Relaxed structures from a DFT study of a Ga dangling bond (backed by three N) near the interface of Al2O3 on Al0.25Ga0.75N(0001)

They can include metastable forms and reference structures, such as a clean host or a free molecule. Learned potentials proposed many of the starting structures, and made any amorphous part.

A reaction's end (Al71Ga56H6N75O80), relaxed in HSE06:
288
Lattice="11.4785 0 0 -0.4415 11.47 0 -0.3357 -0.4538 23.5157" pbc="T T T"
N 3.489 0.89 0.022
N 5.575 3.184 0.05
N 2.527 4.003 0.124
N 10.947 4.799 0.119
N 7.84 5.5 0.074
N 0.8 10.097 0.07
N 0.355 1.688 0.208
N 8.72 2.402 0.159
N 4.708 6.295 0.21
N 6.917 8.598 0.191
N 6.532 0.167 0.325
N 1.731 7.087 0.286
N 10.038 7.849 0.326
N 3.943 9.333 0.258
N 9.113 10.925 0.334
Al 5.171 1.464 0.733
Ga 2.181 2.184 0.73
Ga 7.345 3.724 0.691
Ga 10.472 3.011 0.756
Ga 4.318 4.468 0.771
Ga 1.219 5.259 0.807
Ga 9.568 6.005 0.81
Ga 6.535 6.769 0.785
Ga 2.564 10.629 0.766
Ga 10.954 11.345 0.814
Al 8.28 0.722 0.886
Al 3.483 7.578 0.853
Ga 0.351 8.358 0.857
Ga 8.663 9.097 0.902
Al 5.661 9.84 0.866
N 5.164 1.4 2.678
N 2.148 2.176 2.705
N 10.509 2.977 2.709
N 7.39 3.734 2.693
N 4.308 4.498 2.731
N 6.515 6.809 2.74
N 3.392 7.569 2.74
N 2.545 10.676 2.727
N 8.235 0.689 2.764
N 1.233 5.31 2.76
N 9.605 6.023 2.765
N 0.385 8.316 2.798
N 8.717 9.098 2.819
N 5.653 9.899 2.753
N 10.942 11.378 2.756
Al 6.495 0.191 3.343
Al 3.437 0.939 3.342
Ga 5.63 3.2 3.322
Ga 2.542 3.983 3.346
Ga 0.359 1.705 3.356
Ga 8.728 2.483 3.355
Ga 10.943 4.756 3.379
Ga 7.824 5.512 3.356
Ga 4.746 6.291 3.354
Al 1.675 7.053 3.376
Ga 10.06 7.815 3.386
Ga 6.945 8.588 3.412
Ga 3.863 9.375 3.354
Ga 0.802 10.124 3.401
Ga 9.156 10.897 3.396
N 6.516 0.19 5.245
N 3.401 0.907 5.261
N 0.308 1.73 5.313
N 8.776 2.487 5.314
N 5.635 3.221 5.28
N 2.537 3.985 5.299
N 10.921 4.719 5.338
N 7.804 5.558 5.309
N 4.788 6.324 5.312
N 1.659 7.046 5.275
N 10.026 7.85 5.338
N 3.836 9.399 5.307
N 0.818 10.139 5.347
N 9.165 10.849 5.35
N 6.98 8.577 5.365
Ga 8.279 0.691 5.928
Ga 5.173 1.437 5.91
Ga 2.091 2.201 5.947
Al 10.501 2.969 5.941
Ga 7.405 3.747 5.908
Ga 4.313 4.515 5.89
Ga 1.217 5.263 5.947
Ga 9.597 6.036 5.92
Al 6.523 6.818 5.911
Ga 3.423 7.592 5.913
Ga 0.341 8.338 5.935
Al 8.727 9.099 5.939
Ga 5.627 9.886 5.927
Al 2.544 10.643 5.927
Ga 11.38 -0.07 5.966
N 10.502 2.921 7.846
N 4.263 4.508 7.831
N 6.525 6.823 7.799
N 8.745 9.117 7.84
N 2.558 10.621 7.829
N -0.069 -0.038 7.925
N 8.282 0.724 7.886
N 5.162 1.453 7.867
N 2.055 2.236 7.925
N 7.423 3.722 7.853
N 1.249 5.24 7.921
N 9.611 6.024 7.862
N 3.428 7.636 7.866
N 0.342 8.328 7.883
N 5.581 9.904 7.883
Al 8.744 2.479 8.44
Ga 5.622 3.25 8.438
Ga 4.75 6.31 8.412
Ga 6.95 8.631 8.441
Ga 6.515 0.22 8.539
Ga 3.393 0.933 8.515
Al 0.324 1.703 8.543
Al 2.566 3.981 8.476
Ga 10.905 4.731 8.501
Ga 7.832 5.535 8.466
Ga 1.674 7.066 8.5
Ga 10.053 7.804 8.498
Al 3.847 9.391 8.466
Ga 0.798 10.108 8.533
Ga 9.183 10.909 8.516
N 8.775 2.528 10.292
N 4.756 6.291 10.333
N 5.596 3.284 10.374
N 2.646 3.99 10.386
N 7.798 5.557 10.415
N 10.056 7.768 10.449
N 6.919 8.711 10.381
N 3.838 9.422 10.362
N 6.492 0.241 10.53
N 3.367 0.9 10.488
N 0.298 1.69 10.495
N 10.883 4.72 10.468
N 1.685 7.045 10.471
N 0.835 10.056 10.498
N 9.203 10.891 10.472
Ga 7.403 3.726 10.911
Ga 1.235 5.217 10.888
Ga 5.12 1.533 11.038
Al 10.452 2.95 11.041
Al 4.377 4.571 10.98
Ga 6.488 6.875 10.96
Ga 3.481 7.6 10.976
Ga 8.738 9.1 10.976
Al 5.568 9.921 10.98
Ga 8.331 0.724 11.15
Ga 2.078 2.241 11.066
Ga 0.333 8.267 11.138
Al 2.535 10.608 11.104
Ga -0.069 -0.172 11.188
Ga 9.534 6.013 11.158
H 9.022 1.361 12.453
O 7.335 3.352 12.744
O 4.743 4.751 12.743
O 1.229 5.03 12.723
O 6.565 7.367 12.728
O 5.188 9.878 12.732
O 3.83 7.433 12.786
O 9.055 8.928 12.829
O 4.746 2.009 12.865
O 10.49 3.093 12.856
O 2.52 10.765 12.899
O 1.894 2.443 12.992
O 8.999 6.115 12.993
O 0.234 7.876 13.044
H 6.565 10.484 13.046
O -0.283 10.707 12.995
O 7.43 10.945 12.953
H 8.133 10.28 13.109
Al 5.706 3.38 13.617
Al 8.127 7.607 13.571
Al 8.827 2.79 13.667
Al 0.556 3.611 13.669
Al 5.242 8.256 13.714
Al 3.969 5.984 13.815
Al 0.859 6.391 13.789
Al 4.048 10.758 13.902
Al 3.332 2.165 13.988
Al 10.578 9.15 13.972
Al 1.101 11.126 14.168
O -0.339 5.358 14.591
O 8.732 1.326 14.722
O 2.403 6.169 14.691
O 5.576 0.352 14.833
O 4.12 3.561 14.836
Al 9.346 5.681 14.768
O 6.949 8.56 14.758
O 5.088 6.761 14.915
O 4.19 9.29 14.888
O 3.159 0.632 14.952
O 9.007 3.941 14.982
O 9.61 7.595 14.982
O 0.458 0.785 15.079
O 6.642 2.9 15.097
O 0.736 9.625 15.124
O 9.47 10.18 15.113
Al 10.179 0.433 15.301
Al 7.071 1.077 15.431
O 0.862 3.349 15.406
O 7.525 5.852 15.488
Al 8.005 9.522 15.858
Al 6.504 7.219 16.005
Al 7.517 4.123 16.137
Al -0.112 4.731 16.328
Al 4.564 0.739 16.369
O 7.292 10.991 16.431
Al 2.348 6.335 16.456
Al 0.568 1.925 16.567
Al 4.369 3.857 16.579
Al 4.018 9.017 16.585
O 10.361 1.233 16.837
O 9.743 5.666 16.788
O 2.502 8.088 16.762
Al 0.982 9.102 16.781
O 0.732 6.125 16.907
Al 9.649 7.448 16.909
O 6.18 1.324 17.043
O 7.985 8.139 16.974
O 3.837 2.252 17.115
O 5.944 4.43 17.218
O 5.307 7.931 17.225
O 3.277 5.098 17.303
O 10.797 8.772 17.299
O 3.964 10.654 17.314
O -0.201 3.399 17.551
O 8.501 3.686 17.637
Al 7.185 0.276 17.941
O 1.54 1.328 18.005
Al 9.624 2.373 17.952
O 1.56 9.804 18.364
Al 9.081 5.224 18.544
O 8.497 1.106 18.663
Al 3.259 2.226 18.792
O 9.726 7.082 18.839
Al 5.892 4.543 19.037
Al 5.067 7.58 18.952
Al 10.289 9.219 18.972
Al 1.532 -0.086 19.111
O 5.912 10.704 19.101
O 2.106 3.584 19.219
O 8.69 10.012 19.215
Al 4.094 10.569 19.229
O -0.624 10.926 19.197
Al 0.28 3.363 19.341
Al 2.937 5.208 19.253
O 4.655 5.917 19.308
O 3.741 8.731 19.263
O 1.693 6.554 19.366
O 3.406 0.524 19.477
O 10.563 2.063 19.491
O 4.782 3.197 19.52
O 10.642 4.83 19.492
Al 1.942 8.359 19.525
Al 9.855 0.396 19.574
O 7.532 5.101 19.569
Al -0.186 6.56 19.68
Al 7.116 9.6 19.733
O 6.49 8.015 19.815
O 0.112 8.415 19.945
O 1.589 -0.346 21.025
O 6.706 2.002 21.228
O 0.546 3.532 21.224
O 3.048 5.032 21.179
O 3.982 10.526 21.197
O 9.286 0.525 21.297
O 2.041 8.588 21.344
O 3.408 2.202 21.436
Al 5.218 2.859 21.415
O 5.789 4.678 21.429
O 10.803 6.282 21.449
O 8.928 3.763 21.482
Al 7.585 5.041 21.512
O 7.24 9.668 21.502
Al 3.185 0.377 21.555
O 8.011 6.839 21.606
O 4.816 7.557 21.602
O 10.025 9.196 21.626
Al 0.473 9.521 21.635
Al 10.586 4.462 21.717
Al 8.322 2.037 21.778
Al 2.238 3.552 21.756
Al 6.619 7.99 21.762
Al 4.466 5.81 21.858
Al 3.662 8.919 21.908
Al 9.623 7.456 22.014
Al 8.748 10.393 22.031
H 0.013 1.212 22.705
H 6.224 -0.305 22.816
H 1.366 6.657 22.783

A reaction's end (Al71Ga56H6N75O80), relaxed in HSE06:
288
Lattice="11.4785 0 0 -0.4415 11.47 0 -0.3357 -0.4538 23.5157" pbc="T T T"
N 3.487 0.89 0.021
N 5.572 3.182 0.049
N 2.525 4.003 0.12
N 10.943 4.796 0.118
N 7.837 5.497 0.074
N 0.797 10.094 0.069
N 0.351 1.686 0.205
N 8.718 2.4 0.156
N 4.705 6.292 0.213
N 6.915 8.595 0.191
N 6.53 0.166 0.322
N 1.728 7.085 0.284
N 10.034 7.847 0.329
N 3.941 9.329 0.26
N 9.11 10.925 0.331
Al 5.169 1.463 0.73
Ga 2.178 2.184 0.722
Ga 7.343 3.721 0.686
Ga 10.469 3.009 0.752
Ga 4.314 4.466 0.768
Ga 1.215 5.257 0.801
Ga 9.564 6.003 0.807
Ga 6.533 6.766 0.782
Ga 2.561 10.628 0.759
Ga 10.951 11.344 0.809
Al 8.277 0.722 0.882
Al 3.479 7.575 0.85
Ga 0.348 8.356 0.854
Ga 8.661 9.097 0.899
Al 5.659 9.839 0.862
N 5.162 1.401 2.675
N 2.143 2.178 2.699
N 10.505 2.978 2.707
N 7.389 3.734 2.689
N 4.304 4.499 2.728
N 6.512 6.808 2.738
N 3.388 7.568 2.736
N 5.651 9.9 2.749
N 2.541 10.677 2.721
N 8.232 0.691 2.762
N 1.23 5.311 2.756
N 9.603 6.023 2.763
N 0.383 8.317 2.796
N 8.716 9.1 2.816
N 10.939 11.38 2.753
Al 6.493 0.193 3.337
Al 3.432 0.941 3.332
Ga 5.628 3.204 3.314
Ga 2.539 3.985 3.341
Ga 4.742 6.292 3.349
Ga 3.857 9.375 3.342
Ga 0.356 1.707 3.351
Ga 8.725 2.485 3.351
Ga 10.94 4.757 3.375
Ga 7.822 5.513 3.352
Al 1.672 7.053 3.372
Ga 10.059 7.816 3.379
Ga 6.945 8.588 3.401
Ga 0.8 10.125 3.396
Ga 9.154 10.899 3.391
N 6.513 0.195 5.241
N 3.393 0.911 5.249
N 0.303 1.734 5.311
N 8.773 2.491 5.314
N 5.632 3.23 5.272
N 2.533 3.989 5.294
N 10.918 4.722 5.335
N 7.802 5.562 5.306
N 4.785 6.329 5.307
N 1.656 7.048 5.27
N 10.026 7.855 5.331
N 3.829 9.4 5.293
N 0.816 10.142 5.343
N 9.162 10.855 5.348
N 6.982 8.578 5.353
Ga 8.277 0.697 5.923
Ga 5.162 1.448 5.889
Ga 2.086 2.206 5.94
Al 10.497 2.974 5.938
Ga 7.401 3.753 5.903
Ga 4.309 4.521 5.885
Ga 1.214 5.268 5.943
Ga 9.596 6.042 5.913
Al 6.52 6.822 5.901
Ga 3.419 7.596 5.91
Ga 0.34 8.34 5.93
Al 8.727 9.101 5.928
Ga 5.622 9.88 5.9
Al 2.544 10.647 5.916
Ga 11.38 -0.066 5.96
N 5.144 1.471 7.84
N 10.493 2.928 7.849
N 4.258 4.516 7.826
N 6.522 6.833 7.788
N 8.747 9.124 7.829
N 5.576 9.89 7.847
N 2.564 10.627 7.817
N -0.066 -0.034 7.924
N 8.275 0.733 7.897
N 2.046 2.244 7.917
N 7.42 3.733 7.852
N 1.244 5.246 7.918
N 9.613 6.036 7.855
N 3.424 7.641 7.863
N 0.343 8.332 7.878
Al 8.737 2.501 8.432
Ga 5.616 3.259 8.434
Ga 4.75 6.318 8.408
Ga 6.953 8.639 8.431
Ga 6.471 0.207 8.466
Ga 3.383 0.942 8.507
Al 0.32 1.712 8.541
Al 2.56 3.987 8.471
Ga 10.902 4.743 8.496
Ga 7.833 5.553 8.452
Ga 1.673 7.07 8.503
Ga 10.055 7.815 8.501
Al 3.85 9.395 8.46
Ga 0.811 10.108 8.519
Ga 9.191 10.905 8.497
N 8.755 2.546 10.315
N 4.764 6.301 10.329
N 6.436 0.224 10.429
N 5.587 3.297 10.368
N 2.634 3.996 10.378
N 7.808 5.586 10.391
N 10.06 7.798 10.448
N 6.936 8.73 10.366
N 3.856 9.434 10.359
N 3.357 0.913 10.477
N 0.286 1.7 10.496
N 10.868 4.729 10.463
N 1.691 7.047 10.477
N 0.861 10.055 10.478
N 9.197 10.928 10.482
Ga 8.246 0.764 10.858
Ga 7.373 3.789 10.932
Ga 1.225 5.219 10.889
Ga 5.111 1.543 11.029
Al 4.357 4.584 10.978
Ga 6.498 6.896 10.952
Ga 3.492 7.619 10.966
Ga 8.74 9.126 11.008
Al 5.588 9.928 10.983
Ga 2.071 2.251 11.074
Al 10.44 2.971 11.052
Al 2.559 10.619 11.108
Ga -0.029 -0.178 11.162
Ga 9.535 6.039 11.157
Ga 0.342 8.274 11.152
O 8.043 1.18 12.656
O 4.652 4.781 12.744
O 1.153 4.984 12.713
O 6.61 7.378 12.715
O 5.365 9.944 12.732
O 4.728 2.033 12.846
O 7.261 3.619 12.766
O 3.884 7.524 12.767
O 9.069 8.997 12.834
O 10.362 3.022 12.856
O 2.626 10.787 12.902
O 1.855 2.424 12.992
O 9.02 6.155 12.984
O 0.231 7.842 13.04
O -0.121 10.604 12.957
H 8.186 0.414 13.214
H 10.51 0.289 13.277
H 10.112 0.926 13.263
Al 5.654 3.428 13.619
Al 8.168 7.666 13.557
Al 8.594 2.759 13.728
Al 0.457 3.574 13.67
Al 5.339 8.316 13.693
Al 3.978 6.08 13.785
Al 0.831 6.353 13.786
Al 4.186 10.76 13.845
Al 3.31 2.159 13.983
Al 10.6 9.142 13.976
Al 1.181 11.101 14.206
O -0.368 5.316 14.583
O 2.407 6.182 14.644
Al 9.324 5.671 14.749
O 4.143 3.52 14.848
O 6.986 8.567 14.758
O 5.564 0.398 14.857
O 8.704 1.325 14.932
O 5.11 6.793 14.9
O 4.26 9.319 14.866
O 3.129 0.663 14.986
O 6.688 2.89 15.048
O 8.99 3.936 14.987
O 9.63 7.593 14.979
O 0.498 0.736 15.122
O 0.766 9.595 15.134
O 9.481 10.191 15.133
Al 10.208 0.438 15.349
O 0.828 3.321 15.399
Al 7.029 1.095 15.529
O 7.528 5.849 15.512
Al 8.014 9.534 15.875
Al 6.523 7.231 16
Al 7.522 4.124 16.146
Al -0.121 4.723 16.326
Al 4.514 0.74 16.374
Al 2.36 6.342 16.417
O 7.22 10.948 16.476
Al 0.599 1.908 16.587
Al 4.35 3.849 16.586
Al 4.046 9.024 16.554
O 2.535 8.087 16.744
O 9.749 5.66 16.804
O 0.736 6.141 16.839
Al 1 9.079 16.79
O 10.418 1.204 16.897
Al 9.664 7.443 16.9
O 8.004 8.137 16.976
O 6.139 1.335 17.096
O 3.806 2.256 17.133
O 5.938 4.398 17.21
O 5.323 7.939 17.221
O 3.265 5.102 17.285
O 10.812 8.761 17.308
O 3.955 10.646 17.315
O -0.186 3.402 17.562
O 8.505 3.678 17.644
Al 7.156 0.271 17.976
O 1.549 1.331 18.049
Al 9.631 2.366 17.955
O 1.567 9.79 18.375
Al 9.083 5.221 18.547
O 8.493 1.098 18.657
Al 3.251 2.219 18.816
O 9.73 7.086 18.85
Al 5.069 7.574 18.942
Al 5.89 4.532 19.029
Al 10.285 9.203 18.976
Al 1.531 -0.101 19.127
O 5.898 10.693 19.131
O 2.107 3.591 19.231
Al 2.93 5.213 19.245
O 8.687 10.005 19.217
Al 4.085 10.552 19.233
O -0.625 10.912 19.209
Al 0.278 3.357 19.349
O 4.653 5.909 19.29
O 3.741 8.715 19.279
O 1.678 6.55 19.352
O 3.412 0.512 19.493
O 10.553 2.064 19.504
O 4.783 3.191 19.527
O 10.639 4.828 19.505
Al 1.941 8.35 19.536
Al 9.854 0.389 19.568
O 7.527 5.097 19.565
Al -0.192 6.56 19.695
Al 7.115 9.586 19.733
O 6.489 8.001 19.815
O 0.112 8.413 19.961
O 1.59 -0.357 21.032
O 6.704 1.998 21.228
O 0.543 3.527 21.229
O 3.044 5.04 21.177
O 3.978 10.515 21.208
O 9.281 0.519 21.293
O 3.402 2.201 21.432
Al 5.217 2.856 21.411
O 5.785 4.675 21.431
O 2.039 8.572 21.354
O 8.923 3.761 21.482
Al 7.58 5.036 21.509
O 10.803 6.28 21.46
O 7.239 9.657 21.502
Al 3.187 0.37 21.554
O 8.009 6.832 21.607
O 4.816 7.548 21.607
O 10.02 9.19 21.631
Al 0.468 9.51 21.635
Al 2.237 3.555 21.748
Al 10.581 4.459 21.712
Al 8.322 2.032 21.773
Al 6.616 7.982 21.762
Al 4.464 5.806 21.862
Al 3.661 8.909 21.909
Al 9.619 7.453 22.017
Al 8.744 10.388 22.028
H 0.008 1.211 22.701
H 6.221 -0.307 22.814
H 1.363 6.658 22.781

A reaction's end (Al71Ga56H6N75O80), relaxed in r2SCAN:
288
Lattice="11.4785 0 0 -0.4415 11.47 0 -0.3357 -0.4538 23.5157" pbc="T T T"
N 3.488 0.888 0.018
N 5.575 3.18 0.039
N 2.526 4.002 0.125
N 10.945 4.798 0.113
N 7.84 5.497 0.066
N 0.799 10.095 0.063
N 0.352 1.686 0.198
N 8.718 2.399 0.151
N 4.707 6.292 0.206
N 6.917 8.594 0.188
N 6.532 0.166 0.316
N 1.731 7.085 0.278
N 10.037 7.847 0.325
N 3.943 9.33 0.256
N 9.111 10.923 0.334
Al 5.171 1.461 0.729
Ga 2.178 2.182 0.726
Ga 10.47 3.01 0.75
Ga 7.345 3.723 0.689
Ga 4.319 4.466 0.77
Ga 1.216 5.258 0.804
Ga 9.566 6.003 0.81
Ga 6.535 6.765 0.784
Al 3.482 7.575 0.849
Ga 2.562 10.626 0.763
Ga 10.954 11.343 0.808
Al 8.279 0.722 0.882
Ga 0.35 8.357 0.853
Ga 8.663 9.093 0.903
Al 5.661 9.839 0.862
N 5.164 1.4 2.672
N 2.147 2.175 2.7
N 10.508 2.978 2.703
N 7.39 3.735 2.688
N 4.308 4.498 2.727
N 6.515 6.808 2.737
N 3.39 7.568 2.735
N 5.653 9.901 2.748
N 2.545 10.676 2.724
N 10.942 11.379 2.75
N 8.232 0.691 2.76
N 1.232 5.313 2.756
N 9.604 6.023 2.762
N 0.386 8.315 2.794
N 8.716 9.098 2.818
Al 6.495 0.192 3.343
Al 3.437 0.94 3.339
Ga 5.63 3.2 3.32
Ga 2.54 3.984 3.343
Ga 0.359 1.706 3.353
Ga 8.727 2.484 3.353
Ga 10.942 4.756 3.377
Ga 7.824 5.512 3.357
Ga 4.745 6.291 3.354
Al 1.675 7.054 3.375
Ga 10.061 7.816 3.384
Ga 6.943 8.589 3.41
Ga 3.863 9.373 3.352
Ga 0.801 10.124 3.398
Ga 9.156 10.9 3.393
N 6.514 0.192 5.243
N 3.4 0.909 5.256
N 0.307 1.734 5.309
N 8.777 2.491 5.312
N 5.634 3.225 5.276
N 2.536 3.988 5.295
N 10.921 4.721 5.335
N 7.803 5.563 5.308
N 4.789 6.328 5.311
N 1.658 7.049 5.272
N 10.025 7.854 5.335
N 3.835 9.402 5.305
N 0.818 10.14 5.344
N 9.164 10.852 5.345
N 6.98 8.579 5.362
Ga 8.278 0.695 5.927
Ga 5.171 1.442 5.909
Ga 2.092 2.203 5.945
Al 10.502 2.974 5.94
Ga 7.404 3.752 5.906
Ga 4.312 4.519 5.889
Ga 1.216 5.268 5.947
Ga 9.598 6.039 5.919
Al 6.523 6.823 5.913
Ga 3.422 7.594 5.915
Ga 0.339 8.34 5.936
Al 8.726 9.102 5.936
Ga 5.627 9.887 5.927
Al 2.543 10.646 5.927
Ga 11.38 -0.068 5.962
N 10.503 2.927 7.844
N 4.264 4.514 7.83
N 6.526 6.832 7.801
N 8.745 9.121 7.833
N 2.558 10.624 7.828
N -0.068 -0.033 7.92
N 8.283 0.73 7.885
N 5.159 1.46 7.862
N 2.055 2.242 7.923
N 7.423 3.728 7.851
N 1.249 5.243 7.921
N 9.61 6.03 7.861
N 3.428 7.641 7.866
N 0.34 8.333 7.883
N 5.581 9.905 7.881
Al 8.744 2.488 8.437
Ga 5.624 3.256 8.438
Ga 4.752 6.317 8.415
Ga 6.512 0.224 8.527
Ga 3.392 0.938 8.515
Al 0.324 1.707 8.54
Al 2.567 3.986 8.476
Ga 10.905 4.74 8.502
Ga 7.832 5.543 8.467
Ga 1.673 7.071 8.501
Ga 10.048 7.812 8.507
Ga 6.957 8.64 8.453
Al 3.847 9.395 8.469
Ga 0.795 10.112 8.534
Ga 9.185 10.908 8.513
N 8.775 2.542 10.29
N 4.758 6.298 10.336
N 5.597 3.29 10.376
N 2.65 3.995 10.386
N 7.799 5.565 10.417
N 10.048 7.781 10.448
N 6.922 8.726 10.392
N 3.838 9.429 10.366
N 6.485 0.245 10.51
N 3.366 0.903 10.49
N 0.299 1.699 10.492
N 10.885 4.727 10.471
N 1.686 7.052 10.471
N 0.833 10.062 10.5
N 9.206 10.905 10.463
Ga 7.402 3.737 10.914
Ga 1.237 5.224 10.887
Ga 5.122 1.536 11.034
Al 10.457 2.959 11.04
Al 4.378 4.578 10.983
Ga 6.492 6.887 10.961
Ga 3.481 7.607 10.98
Ga 8.733 9.133 11.033
Al 5.565 9.928 10.978
Ga 8.328 0.733 11.116
Ga 2.078 2.247 11.066
Ga 0.326 8.269 11.138
Al 2.532 10.611 11.105
Ga -0.071 -0.164 11.19
Ga 9.536 6.026 11.165
H 9.05 1.395 12.414
O 4.749 4.754 12.745
O 1.249 5.033 12.723
O 6.573 7.361 12.733
O 5.214 9.901 12.74
O 7.337 3.346 12.752
O 3.84 7.449 12.79
O 9.123 8.853 12.822
O 7.459 10.957 12.815
O 4.752 2.002 12.872
O 10.502 3.098 12.859
O 2.525 10.764 12.901
O 1.892 2.439 12.996
O 8.989 6.073 13
O 0.257 7.879 13.045
O -0.288 10.722 13
H 6.567 10.599 13.06
H 8.295 -0.005 13.548
Al 8.84 2.777 13.645
Al 5.709 3.381 13.623
Al 8.144 7.606 13.566
Al 0.567 3.621 13.675
Al 5.264 8.267 13.717
Al 3.973 5.993 13.814
Al 0.864 6.393 13.79
Al 4.056 10.763 13.902
Al 3.331 2.168 13.99
Al 10.566 9.143 13.951
Al 1.11 11.122 14.164
O 8.696 1.232 14.649
O -0.332 5.337 14.588
O 2.408 6.169 14.694
O 5.592 0.347 14.847
O 4.128 3.562 14.837
Al 9.347 5.651 14.764
O 6.951 8.557 14.765
O 5.092 6.756 14.921
O 4.196 9.293 14.887
O 3.17 0.632 14.958
O 9.016 3.893 14.996
O 9.619 7.565 14.989
O 0.47 0.782 15.085
O 6.645 2.888 15.115
O 0.747 9.627 15.122
O 9.468 10.168 15.124
Al 10.202 0.411 15.299
O 0.892 3.35 15.413
Al 7.045 1.1 15.488
O 7.528 5.829 15.488
Al 7.998 9.519 15.87
Al 6.51 7.205 16.009
Al 7.515 4.116 16.152
Al -0.102 4.73 16.334
Al 4.543 0.737 16.38
O 7.284 10.995 16.448
Al 2.349 6.342 16.456
Al 0.572 1.93 16.564
Al 4.359 3.864 16.581
Al 4.025 9.015 16.583
O 10.331 1.267 16.801
O 9.746 5.65 16.794
O 2.509 8.089 16.767
Al 0.988 9.107 16.779
O 0.728 6.137 16.905
Al 9.661 7.439 16.895
O 7.991 8.126 16.978
O 6.16 1.327 17.084
O 3.824 2.257 17.114
O 5.939 4.431 17.22
O 5.313 7.93 17.226
O 3.269 5.101 17.305
O 10.802 8.769 17.293
O 3.962 10.65 17.318
O -0.198 3.399 17.554
O 8.49 3.681 17.651
Al 7.178 0.273 17.969
O 1.531 1.318 17.995
Al 9.621 2.377 17.961
O 1.567 9.805 18.365
Al 9.079 5.229 18.548
O 8.498 1.107 18.672
Al 3.268 2.226 18.801
O 9.728 7.087 18.841
Al 5.893 4.539 19.042
Al 5.07 7.572 18.951
Al 10.279 9.203 18.965
Al 1.527 -0.088 19.106
O 5.906 10.693 19.115
O 2.107 3.581 19.213
O 8.681 10.009 19.199
Al 4.09 10.564 19.235
O -0.629 10.916 19.18
Al 0.283 3.359 19.344
Al 2.932 5.208 19.254
O 4.652 5.91 19.31
O 3.745 8.724 19.267
O 1.692 6.55 19.366
O 3.406 0.523 19.476
O 10.572 2.052 19.49
O 4.786 3.186 19.519
O 10.641 4.827 19.496
Al 1.944 8.357 19.523
Al 9.856 0.387 19.576
O 7.531 5.108 19.568
Al -0.182 6.56 19.684
Al 7.115 9.584 19.73
O 6.499 7.995 19.811
O 0.113 8.415 19.942
O 1.58 -0.345 21.021
O 6.705 1.981 21.216
O 0.545 3.524 21.224
O 3.042 5.03 21.178
O 3.979 10.524 21.199
O 9.291 0.519 21.297
O 2.04 8.584 21.344
O 3.403 2.201 21.432
Al 5.221 2.847 21.416
O 5.79 4.67 21.422
O 8.927 3.757 21.471
Al 7.586 5.04 21.511
O 10.812 6.282 21.451
O 7.238 9.663 21.499
Al 3.179 0.376 21.556
O 8.016 6.835 21.603
O 4.816 7.553 21.598
O 10.02 9.193 21.618
Al 0.469 9.516 21.63
Al 10.585 4.459 21.712
Al 8.324 2.03 21.771
Al 2.235 3.55 21.761
Al 6.62 7.983 21.762
Al 4.466 5.806 21.855
Al 3.662 8.915 21.909
Al 9.626 7.454 22.014
Al 8.745 10.388 22.034
H 0.012 1.21 22.691
H 6.224 -0.304 22.806
H 1.361 6.653 22.772
